Relaxed crystal structures

HfTi3Sn4O12 (I4mm), relaxed in HSE06:
{"group": "I4mm", "cell": {"a": 7.681, "c": 9.287}, "sites": [["Sn", "8c", 0.2415, 0.2415, 0], ["Hf", "2a", 0, 0, 0.2872], ["Ti", "2a", 0, 0, 0.7896], ["Ti", "4b", 0, 0.5, 0.2906], ["O", "2a", 0, 0, 0.0826], ["O", "2a", 0, 0, 0.6087], ["O", "4b", 0, 0.5, 0.1089], ["O", "8d", 0.2496, 0, 0.8526], ["O", "8d", 0.257, 0, 0.3542]]}

ZrTi3Ge4O12 (I4mm), relaxed in HSE06:
{"group": "I4mm", "cell": {"a": 7.569, "c": 9.162}, "sites": [["Ge", "8c", 0.2328, 0.2328, 0], ["Zr", "2a", 0, 0, 0.3087], ["Ti", "2a", 0, 0, 0.799], ["Ti", "4b", 0, 0.5, 0.307], ["O", "2a", 0, 0, 0.1013], ["O", "2a", 0, 0, 0.6182], ["O", "4b", 0, 0.5, 0.1245], ["O", "8d", 0.2462, 0, 0.8739], ["O", "8d", 0.2603, 0, 0.3764]]}

ZrTi3Sn4O12 (I4mm), relaxed in HSE06:
{"group": "I4mm", "cell": {"a": 7.683, "c": 9.34}, "sites": [["Sn", "8c", 0.2428, 0.2428, 0], ["Zr", "2a", 0, 0, 0.2851], ["Ti", "2a", 0, 0, 0.7921], ["Ti", "4b", 0, 0.5, 0.2919], ["O", "2a", 0, 0, 0.0828], ["O", "2a", 0, 0, 0.6125], ["O", "4b", 0, 0.5, 0.1114], ["O", "8d", 0.2498, 0, 0.8544], ["O", "8d", 0.2572, 0, 0.3562]]}

TiSnO3 (P4mm), relaxed in HSE06:
{"group": "P4mm", "cell": {"a": 3.788, "c": 4.699}, "sites": [["Sn", "1a", 0, 0, 0], ["Ti", "1b", 0.5, 0.5, 0.5818], ["O", "1b", 0.5, 0.5, 0.2231], ["O", "2c", 0.5, 0, 0.71]]}
